Relaxed crystal structures

MnSc2Se2S2 (Cm), relaxed in HSE06:
{"group": "Cm", "cell": {"a": 13.939, "b": 3.762, "c": 6.548, "beta": 117.37}, "sites": [["Mn", "2a", 0, 0, 0], ["Sc", "2a", 0.2616, 0, 0.3078], ["Sc", "2a", 0.7313, 0, 0.7537], ["Se", "2a", 0.1141, 0, 0.4653], ["Se", "2a", 0.3673, 0, 0.051], ["S", "2a", 0.6356, 0, 0.013], ["S", "2a", 0.8653, 0, 0.5778]]}

MnGa4As4Se (R3m), relaxed in HSE06:
{"group": "R3m", "cell": {"a": 4.029, "c": 50.083}, "sites": [["Mn", "3a", 0, 0, 0], ["As", "3a", 0, 0, 0.0507], ["Ga", "3a", 0, 0, 0.4004], ["As", "3a", 0, 0, 0.4499], ["Ga", "3a", 0, 0, 0.7992], ["As", "3a", 0, 0, 0.8488], ["Ga", "3a", 0, 0, 0.1981], ["As", "3a", 0, 0, 0.2477], ["Ga", "3a", 0, 0, 0.5967], ["Se", "3a", 0, 0, 0.6457]]}

MnAl4As4Se (R3m), relaxed in HSE06:
{"group": "R3m", "cell": {"a": 4.032, "c": 49.939}, "sites": [["Mn", "3a", 0, 0, 0], ["As", "3a", 0, 0, 0.0507], ["Al", "3a", 0, 0, 0.4002], ["As", "3a", 0, 0, 0.4498], ["Al", "3a", 0, 0, 0.7991], ["As", "3a", 0, 0, 0.8488], ["Al", "3a", 0, 0, 0.198], ["As", "3a", 0, 0, 0.2477], ["Al", "3a", 0, 0, 0.5968], ["Se", "3a", 0, 0, 0.6453]]}

MnAl4P4Se (R3m), relaxed in HSE06:
{"group": "R3m", "cell": {"a": 3.909, "c": 48.506}, "sites": [["Mn", "3a", 0, 0, 0], ["P", "3a", 0, 0, 0.0502], ["Al", "3a", 0, 0, 0.3992], ["P", "3a", 0, 0, 0.4484], ["Al", "3a", 0, 0, 0.7972], ["P", "3a", 0, 0, 0.8465], ["Al", "3a", 0, 0, 0.1952], ["P", "3a", 0, 0, 0.2445], ["Al", "3a", 0, 0, 0.5931], ["Se", "3a", 0, 0, 0.6428]]}

MnAl4As2P2Se (Imm2), relaxed in HSE06:
{"group": "Imm2", "cell": {"a": 3.955, "b": 19.937, "c": 5.681}, "sites": [["Mn", "2a", 0, 0, 0], ["Se", "2b", 0, 0.5, 0.7912], ["Al", "4d", 0, 0.3954, 0.0263], ["Al", "4d", 0, 0.1988, -0.0058], ["P", "4d", 0, 0.1022, 0.7547], ["As", "4d", 0, 0.3011, 0.7495]]}

MnAl3Sb3Se (Pmm2), relaxed in HSE06:
{"group": "Pmm2", "cell": {"a": 4.336, "b": 8.57, "c": 6.121}, "sites": [["Mn", "1a", 0, 0, 0], ["Se", "1c", 0.5, 0, 0.2391], ["Al", "2h", 0.5, 0.2482, 0.4609], ["Sb", "2g", 0, 0.2409, 0.7078], ["Al", "1b", 0, 0.5, 0.9404], ["Sb", "1d", 0.5, 0.5, 0.1963]]}

MnAl3Sb3Se (R3m), relaxed in HSE06:
{"group": "R3m", "cell": {"a": 4.332, "c": 42.216}, "sites": [["Mn", "3a", 0, 0, 0], ["Sb", "3a", 0, 0, 0.065], ["Al", "3a", 0, 0, 0.753], ["Sb", "3a", 0, 0, 0.8167], ["Al", "3a", 0, 0, 0.5043], ["Sb", "3a", 0, 0, 0.5681], ["Al", "3a", 0, 0, 0.2557], ["Se", "3a", 0, 0, 0.3135]]}

MnGaAl2Sb3Se (R3m), relaxed in HSE06:
{"group": "R3m", "cell": {"a": 4.338, "c": 41.993}, "sites": [["Mn", "3a", 0, 0, 0], ["Sb", "3a", 0, 0, 0.0653], ["Al", "3a", 0, 0, 0.7531], ["Sb", "3a", 0, 0, 0.8169], ["Ga", "3a", 0, 0, 0.5043], ["Sb", "3a", 0, 0, 0.5681], ["Al", "3a", 0, 0, 0.2555], ["Se", "3a", 0, 0, 0.3136]]}

MnAl3Si2As3Se (R3m), relaxed in HSE06:
{"group": "R3m", "cell": {"a": 3.989, "c": 49.841}, "sites": [["Mn", "3a", 0, 0, 0], ["As", "3a", 0, 0, 0.0504], ["Al", "3a", 0, 0, 0.4007], ["Si", "3a", 0, 0, 0.4507], ["Si", "3a", 0, 0, 0.7985], ["As", "3a", 0, 0, 0.8469], ["Al", "3a", 0, 0, 0.1967], ["As", "3a", 0, 0, 0.2463], ["Al", "3a", 0, 0, 0.596], ["Se", "3a", 0, 0, 0.6442]]}

MnAl3Sb3Se (R3m), relaxed in HSE06:
{"group": "R3m", "cell": {"a": 4.346, "c": 84.003}, "sites": [["Mn", "3a", 0, 0, 0], ["Sb", "3a", 0, 0, 0.0326], ["Al", "3a", 0, 0, 0.3765], ["Sb", "3a", 0, 0, 0.4084], ["Al", "3a", 0, 0, 0.7521], ["Sb", "3a", 0, 0, 0.7841], ["Al", "3a", 0, 0, 0.1279], ["Sb", "3a", 0, 0, 0.1598], ["Al", "3a", 0, 0, 0.5036], ["Sb", "3a", 0, 0, 0.5355], ["Al", "3a", 0, 0, 0.8793], ["Sb", "3a", 0, 0, 0.9113], ["Al", "3a", 0, 0, 0.255], ["Se", "3a", 0, 0, 0.284], ["Mn", "3a", 0, 0, 0.6271], ["Se", "3a", 0, 0, 0.6567]]}
